Relaxed point defects in SiSTe (P-1)

Each is one defect in a periodic cell, named by the atoms that it adds and removes. Nearby atoms may have rearranged, and its site needn't be the most stable one. Unless it was free, the lattice is the bulk crystal's, which may come from another functional.

One Te vacancy (S16Si16Te15, charge +2), loosely relaxed in r2SCAN+rVV10:
47
Lattice="4.6961 -7.419 6.591 6.7918 -7.842 -6.6365 7.1846 7.8799 6.606" pbc="T T T"
Si 7.659 -4.969 -3.64
S 8.195 -3.154 -2.651
Te 8.182 -7.11 -2.446
Te 10.41 -10.235 -0.894
Te 4.67 -2.653 -0.887
S 11.697 -6.463 -0.658
Si 6.793 -6.745 -0.387
Si 11.585 -8.39 0.314
Si 5.854 -0.825 0.336
S 6.704 -8.675 0.575
S 7.959 -1.15 0.621
S 1.096 -0.981 0.804
Si 13.117 -0.301 0.802
Te 7.952 -4.947 0.881
Te 11.272 -0.712 2.282
Te 10.232 -8.063 2.405
Te 4.532 -0.457 2.437
S 10.267 -12.007 2.64
S 5.819 3.114 2.636
S 11.568 -4.523 2.657
S 4.455 -4.412 2.713
Si 13.674 -4.869 2.941
Si 7.953 2.67 2.944
Si 6.547 -4.818 2.963
Si 10.797 -10.175 3.627
Si 12.105 -2.722 3.638
Si 5.039 -2.577 3.672
S 14.193 -3.003 3.904
S 7.128 -3.015 3.957
Te 7.102 -6.984 4.141
Te 14.155 -6.981 4.186
Te 8.406 0.644 4.258
Te 10.646 -2.438 5.67
S 11.862 1.396 5.846
S 10.653 -6.335 5.932
S 17.713 -6.13 6.082
Si 12.738 -6.672 6.241
Si 5.91 -6.501 6.262
Si 6.981 1.04 6.314
Si 11.824 -0.516 6.763
S 6.898 -0.868 7.26
Te 13.997 -4.851 7.427
Te 7.009 -4.662 7.506
Te 8.252 2.868 7.464
Te 10.349 -0.27 8.904
Si 11.286 -2.413 9.53
S 13.185 -2.75 10.287

One Te vacancy (S16Si16Te15), loosely relaxed in r2SCAN+rVV10:
47
Lattice="4.6961 -7.419 6.591 6.7918 -7.842 -6.6365 7.1846 7.8799 6.606" pbc="T T T"
Si 7.499 -5.071 -3.577
S 8.122 -3.295 -2.558
Te 7.754 -7.256 -2.365
Te 11.957 -2.267 -1.626
Te 10.49 -10.241 -0.869
Te 4.624 -2.631 -0.856
S 11.64 -6.485 -0.67
Si 6.701 -6.957 -0.08
Si 12.871 -0.682 0.125
Si 11.66 -8.387 0.329
Si 5.861 -0.798 0.32
S 7.969 -1.14 0.508
S 6.991 -8.935 0.711
S 0.956 -1.014 0.666
Te 7.948 -5.034 0.896
Te 11.337 -0.585 2.149
Te 4.538 -0.408 2.442
Te 10.365 -8.044 2.46
S 10.15 -11.958 2.625
S 11.434 -4.377 2.689
S 4.479 -4.325 2.694
Si 8.004 2.796 2.811
Si 13.532 -4.772 2.852
Si 6.554 -4.793 2.976
Si 12.054 -2.525 3.592
Si 10.762 -10.193 3.671
Si 5.09 -2.52 3.676
S 14.152 -2.941 3.785
S 7.174 -2.987 3.947
Te 14.155 -6.897 4.012
Te 8.354 0.703 4.115
Te 7.019 -6.932 4.196
Te 10.775 -2.482 5.787
S 10.647 -6.319 5.911
S 17.667 -6.074 6.013
Si 12.759 -6.652 6.115
Si 6.971 1.121 6.181
Si 5.768 -6.501 6.336
S 11.775 1.054 6.924
S 6.994 -0.788 7.164
Te 14.077 -4.894 7.306
Te 8.098 3.008 7.362
Si 12.029 -1.018 7.467
Te 6.966 -4.752 7.658
S 10.672 -4.022 9.018
Si 11.506 -2.118 9.64
S 13.43 -2.83 10.316

One Te vacancy (S16Si16Te15, charge -2), relaxed in r2SCAN+rVV10:
47
Lattice="4.6961 -7.419 6.591 6.7918 -7.842 -6.6365 7.1846 7.8799 6.606" pbc="T T T"
S 5.515 -4.634 -3.919
Si 7.616 -5.063 -3.71
S 8.203 -3.23 -2.742
Te 8.143 -7.166 -2.473
Te 10.481 -10.331 -0.913
Te 4.746 -2.656 -0.843
S 11.625 -6.547 -0.703
Si 6.743 -6.843 -0.41
Si 12.985 -1.425 -0.316
Si 11.612 -8.443 0.289
Si 5.939 -0.818 0.341
S 6.69 -8.738 0.556
S 1.079 -1.218 0.65
S 8.042 -1.058 0.632
Te 7.956 -5.024 0.828
Te 11.45 -0.43 2.274
Te 10.233 -8.136 2.374
Te 4.595 -0.456 2.438
S 4.496 -4.417 2.668
S 11.328 -4.356 2.66
Si 6.583 -4.882 2.944
Si 13.402 -4.731 2.932
Si 7.984 2.968 3.138
S 6.005 3.657 3.484
Si 10.805 -10.231 3.626
Si 5.099 -2.599 3.627
Si 11.85 -2.418 3.554
S 7.184 -3.031 3.873
S 13.956 -2.943 3.92
Te 14.048 -6.855 4.12
Te 7.167 -6.97 4.177
Te 8.464 0.734 4.217
S 17.651 -6.612 5.747
Te 10.551 -2.428 5.764
S 10.62 -6.343 5.941
S 11.845 1.323 5.866
Si 12.738 -6.563 6.247
Si 6.961 1.073 6.207
Si 5.702 -6.793 6.259
Si 11.742 -0.571 6.914
S 6.926 -0.839 7.211
Te 6.86 -4.831 7.409
Te 7.998 2.987 7.444
Te 13.782 -4.654 7.453
Te 10.571 -0.15 9.044
S 13.743 -2.725 10.34
Si 11.707 -1.864 10.699

One Te vacancy (S16Si16Te15, charge -1, atomic moments summing to 0.5 μB), loosely relaxed in r2SCAN+rVV10:
47
Lattice="4.6961 -7.419 6.591 6.7918 -7.842 -6.6365 7.1846 7.8799 6.606" pbc="T T T"
Si 7.498 -5.037 -3.614
S 8.119 -3.259 -2.596
Te 7.824 -7.199 -2.407
Te 11.872 -2.47 -1.286
Te 10.472 -10.23 -0.9
Te 4.642 -2.617 -0.86
S 11.652 -6.466 -0.673
Si 6.765 -7.002 -0.112
Si 12.805 -0.756 0.206
Si 11.655 -8.377 0.301
Si 5.891 -0.787 0.309
S 7.996 -1.11 0.529
S 7.14 -8.978 0.588
S 0.934 -1.014 0.707
Te 7.957 -5.031 0.881
Te 11.385 -0.52 2.298
Te 10.381 -8.017 2.441
Te 4.545 -0.416 2.419
S 10.139 -11.932 2.612
S 11.488 -4.379 2.569
S 4.478 -4.345 2.685
Si 13.571 -4.788 2.835
Si 7.897 2.916 2.836
Si 6.557 -4.815 2.96
Si 12.033 -2.559 3.583
Si 10.757 -10.167 3.651
Si 5.086 -2.532 3.652
S 14.142 -2.966 3.798
S 7.168 -2.996 3.921
Te 14.185 -6.902 4.044
Te 8.308 0.767 4.074
Te 7.01 -6.932 4.212
Te 10.74 -2.532 5.719
S 10.663 -6.312 5.901
S 17.607 -6.159 6
Si 12.78 -6.616 6.137
Si 6.987 1.122 6.168
Si 5.707 -6.534 6.339
S 11.861 0.934 6.887
S 6.982 -0.806 7.127
Te 14.023 -4.823 7.349
Si 12.154 -1.175 7.432
Te 8.193 2.935 7.384
Te 6.928 -4.734 7.592
S 10.585 -3.901 9.083
Si 11.424 -1.929 9.684
S 13.346 -2.772 10.379

One Te vacancy (S16Si16Te15, charge +1, atomic moments summing to 0.6 μB), loosely relaxed in r2SCAN+rVV10:
47
Lattice="4.6961 -7.419 6.591 6.7918 -7.842 -6.6365 7.1846 7.8799 6.606" pbc="T T T"
Si 7.501 -5.073 -3.574
S 8.144 -3.344 -2.472
Te 7.719 -7.261 -2.372
Te 12.008 -2.2 -1.66
Te 10.489 -10.211 -0.797
Te 4.588 -2.656 -0.814
S 11.71 -6.484 -0.665
Si 6.688 -6.938 -0.081
Si 12.912 -0.663 0.132
Si 11.76 -8.389 0.313
Si 5.775 -0.8 0.378
S 7.89 -1.139 0.523
S 7.019 -8.912 0.708
S 0.991 -0.996 0.695
Te 7.926 -5.017 0.913
Te 11.384 -0.574 2.149
Te 4.494 -0.402 2.505
S 10.149 -11.89 2.637
Te 10.616 -7.959 2.58
S 11.402 -4.312 2.572
Si 13.476 -4.758 2.719
S 4.445 -4.319 2.747
Si 8.022 2.766 2.775
Si 6.528 -4.791 2.996
Si 12.061 -2.522 3.588
Si 5.07 -2.516 3.716
Si 10.798 -10.222 3.787
S 14.155 -3.039 3.781
Te 13.781 -7.037 3.862
S 7.154 -2.981 3.962
Te 8.41 0.67 4.06
Te 7.018 -6.932 4.197
Te 10.756 -2.463 5.761
S 10.531 -6.313 5.961
S 17.697 -6.051 6.042
Si 12.632 -6.655 6.141
Si 7.048 1.115 6.122
Si 5.801 -6.485 6.349
S 11.764 1.041 6.91
S 7.087 -0.798 7.119
Te 14.054 -4.919 7.219
Te 8.151 3.004 7.322
Si 12.056 -1.019 7.455
Te 6.973 -4.721 7.674
S 10.692 -4.051 9.029
Si 11.541 -2.133 9.61
S 13.467 -2.866 10.274

One Te vacancy (S16Si16Te15, charge +2), relaxed in HSE06:
47
Lattice="4.6961 -7.419 6.591 6.7918 -7.842 -6.6365 7.1846 7.8799 6.606" pbc="T T T"
Si 7.65 -4.975 -3.637
S 8.192 -3.163 -2.66
Te 8.168 -7.096 -2.439
Te 10.432 -10.226 -0.907
Te 4.691 -2.635 -0.909
S 11.699 -6.482 -0.662
Si 6.796 -6.752 -0.377
Si 11.59 -8.397 0.31
Si 5.865 -0.825 0.322
S 6.706 -8.675 0.579
S 7.964 -1.139 0.608
S 1.088 -0.967 0.808
Si 13.111 -0.296 0.826
Te 7.94 -4.955 0.88
Te 11.263 -0.725 2.28
Te 10.246 -8.074 2.392
Te 4.542 -0.475 2.411
S 10.274 -11.992 2.635
S 5.82 3.136 2.632
S 11.559 -4.526 2.675
S 4.464 -4.403 2.711
Si 13.655 -4.875 2.944
Si 7.938 2.669 2.94
Si 6.543 -4.823 2.957
Si 10.808 -10.167 3.615
Si 12.087 -2.715 3.631
Si 5.044 -2.573 3.663
S 14.166 -3.007 3.889
S 7.118 -3.03 3.954
Te 7.098 -6.96 4.15
Te 14.152 -6.964 4.187
Te 8.401 0.671 4.283
Te 10.652 -2.412 5.674
S 10.662 -6.342 5.93
S 11.873 1.38 5.87
S 17.72 -6.148 6.09
Si 12.741 -6.665 6.234
Si 5.907 -6.498 6.27
Si 6.976 1.037 6.32
Si 11.835 -0.525 6.779
S 6.893 -0.856 7.277
Te 13.984 -4.867 7.438
Te 6.996 -4.673 7.523
Te 8.259 2.817 7.502
Te 10.353 -0.266 8.88
Si 11.303 -2.406 9.511
S 13.176 -2.765 10.29

One Te vacancy (S16Si16Te15), relaxed in HSE06:
47
Lattice="4.6961 -7.419 6.591 6.7918 -7.842 -6.6365 7.1846 7.8799 6.606" pbc="T T T"
S 5.542 -4.655 -3.928
Si 7.618 -5.102 -3.683
S 8.224 -3.289 -2.727
Te 8.09 -7.211 -2.46
Te 10.52 -10.355 -0.916
Te 4.771 -2.673 -0.875
S 11.676 -6.621 -0.684
Si 6.796 -6.801 -0.36
Si 13.195 -1.163 -0.321
Si 11.666 -8.514 0.303
Si 5.838 -0.784 0.341
S 1.225 -1.186 0.472
S 6.732 -8.715 0.594
S 7.926 -0.971 0.745
Te 8.022 -4.974 0.805
Te 11.535 -0.977 1.603
Te 10.315 -8.178 2.376
Te 4.467 -0.468 2.411
S 4.543 -4.384 2.618
S 11.465 -4.632 2.798
Si 6.627 -4.781 2.888
Si 13.563 -4.9 3.027
Si 7.705 3.046 3.229
Si 12.007 -2.655 3.414
Si 10.842 -10.26 3.623
Si 5.075 -2.567 3.606
S 5.665 3.604 3.594
S 7.166 -2.95 3.845
S 14.065 -3.002 3.875
Te 7.268 -6.842 4.115
Te 8.379 0.873 4.213
Te 14.143 -6.894 4.391
Te 10.585 -2.2 5.458
S 17.772 -6.501 5.697
S 10.56 -6.333 5.908
S 11.889 1.388 5.996
Si 5.875 -6.66 6.182
Si 6.983 1.021 6.281
Si 12.636 -6.493 6.361
Si 11.824 -0.55 6.9
S 6.982 -0.883 7.244
Te 6.924 -4.809 7.467
Te 8.06 2.894 7.52
Te 13.526 -4.499 7.566
Te 10.552 -0.166 9.042
S 13.299 -2.583 10.575
Si 11.262 -1.935 10.724

One Te vacancy (S16Si16Te15, charge -1, atomic moments summing to 0.5 μB), loosely relaxed in HSE06:
47
Lattice="4.6961 -7.419 6.591 6.7918 -7.842 -6.6365 7.1846 7.8799 6.606" pbc="T T T"
S 5.538 -4.648 -3.926
Si 7.622 -5.089 -3.708
S 8.22 -3.267 -2.754
Te 8.137 -7.173 -2.464
Te 10.522 -10.335 -0.926
Te 4.775 -2.657 -0.882
S 11.656 -6.589 -0.713
Si 6.777 -6.836 -0.396
Si 13.077 -1.322 -0.266
Si 11.645 -8.474 0.286
Si 5.897 -0.805 0.333
S 1.157 -1.226 0.534
S 6.715 -8.737 0.559
S 7.991 -1.011 0.683
Te 7.977 -5.014 0.809
Te 11.566 -0.673 1.969
Te 10.281 -8.168 2.361
Te 4.535 -0.487 2.41
S 4.517 -4.408 2.638
S 11.369 -4.475 2.74
Si 6.596 -4.849 2.902
Si 13.451 -4.809 2.991
Si 7.841 3.024 3.19
Si 11.913 -2.529 3.512
S 5.842 3.657 3.537
Si 10.835 -10.248 3.609
Si 5.092 -2.596 3.606
S 7.173 -3.019 3.851
S 13.986 -2.988 3.932
Te 7.197 -6.896 4.158
Te 8.411 0.83 4.226
Te 14.081 -6.861 4.254
Te 10.548 -2.301 5.637
S 17.679 -6.602 5.741
S 10.594 -6.339 5.934
S 11.88 1.325 5.886
Si 5.76 -6.749 6.214
Si 12.689 -6.521 6.312
Si 6.969 1.066 6.255
Si 11.792 -0.562 6.905
S 6.955 -0.837 7.235
Te 6.876 -4.847 7.418
Te 13.66 -4.581 7.53
Te 7.984 2.97 7.495
Te 10.628 -0.117 9.053
S 13.51 -2.639 10.472
Si 11.487 -1.878 10.711

One Te vacancy (S16Si16Te15, charge -2), relaxed in HSE06:
47
Lattice="4.6961 -7.419 6.591 6.7918 -7.842 -6.6365 7.1846 7.8799 6.606" pbc="T T T"
S 5.517 -4.634 -3.919
Si 7.601 -5.083 -3.709
S 8.202 -3.252 -2.765
Te 8.144 -7.156 -2.464
Te 10.501 -10.31 -0.922
Te 4.769 -2.64 -0.874
S 11.639 -6.559 -0.727
Si 6.754 -6.847 -0.408
Si 12.986 -1.473 -0.3
Si 11.631 -8.438 0.278
Si 5.935 -0.814 0.333
S 6.712 -8.743 0.534
S 1.071 -1.244 0.622
S 8.032 -1.037 0.632
Te 7.924 -5.037 0.846
Te 11.472 -0.437 2.253
Te 10.257 -8.154 2.355
Te 4.58 -0.495 2.417
S 4.488 -4.416 2.666
S 11.329 -4.336 2.691
Si 6.558 -4.901 2.947
Si 13.393 -4.725 2.951
Si 7.983 2.993 3.156
Si 11.866 -2.4 3.548
S 6.02 3.673 3.521
Si 10.816 -10.236 3.606
Si 5.093 -2.61 3.624
S 7.16 -3.072 3.888
S 13.955 -2.94 3.921
Te 7.163 -6.962 4.193
Te 14.048 -6.821 4.15
Te 8.475 0.785 4.24
S 17.613 -6.685 5.727
Te 10.563 -2.388 5.739
S 10.618 -6.345 5.95
S 11.864 1.303 5.864
Si 5.661 -6.83 6.235
Si 6.963 1.1 6.215
Si 12.727 -6.543 6.262
Si 11.773 -0.58 6.905
S 6.937 -0.804 7.213
Te 6.807 -4.892 7.407
Te 13.745 -4.643 7.475
Te 7.962 2.996 7.473
Te 10.67 -0.132 9.052
S 13.721 -2.686 10.343
Si 11.705 -1.846 10.713

One Te vacancy (S16Si16Te15, charge +1, atomic moments summing to 0.5 μB), relaxed in HSE06:
47
Lattice="4.6961 -7.419 6.591 6.7918 -7.842 -6.6365 7.1846 7.8799 6.606" pbc="T T T"
Si 7.614 -5.013 -3.653
S 8.18 -3.198 -2.68
Te 8.146 -7.114 -2.427
Te 10.454 -10.232 -0.915
Te 4.7 -2.607 -0.905
S 11.72 -6.497 -0.664
Si 6.821 -6.734 -0.345
Si 11.609 -8.409 0.311
Si 5.86 -0.801 0.343
Si 12.96 -0.82 0.287
S 6.74 -8.656 0.618
S 7.956 -1.101 0.653
S 1.083 -1.05 0.69
Te 7.984 -4.936 0.897
Te 11.491 -0.564 2.319
Te 10.247 -8.083 2.383
Te 4.518 -0.452 2.424
S 10.234 -12.003 2.655
S 4.505 -4.37 2.682
S 11.54 -4.445 2.661
S 5.81 3.185 2.74
Si 13.611 -4.852 2.971
Si 6.581 -4.798 2.973
Si 7.929 2.688 2.978
Si 10.802 -10.18 3.612
Si 12.093 -2.605 3.59
Si 5.064 -2.55 3.652
S 7.139 -2.979 3.942
S 14.163 -3.023 3.925
Te 14.109 -6.961 4.196
Te 7.127 -6.904 4.187
Te 8.435 0.675 4.282
Te 10.682 -2.368 5.681
S 17.656 -6.317 5.93
S 10.647 -6.318 5.952
S 11.894 1.416 5.961
Si 5.783 -6.585 6.271
Si 12.728 -6.64 6.256
Si 7.001 1.035 6.32
Si 11.861 -0.514 6.829
S 6.915 -0.865 7.269
Te 13.94 -4.821 7.457
Te 6.907 -4.734 7.492
Te 8.209 2.848 7.519
Te 10.429 -0.223 8.973
Si 11.314 -2.366 9.646
S 13.212 -2.764 10.341
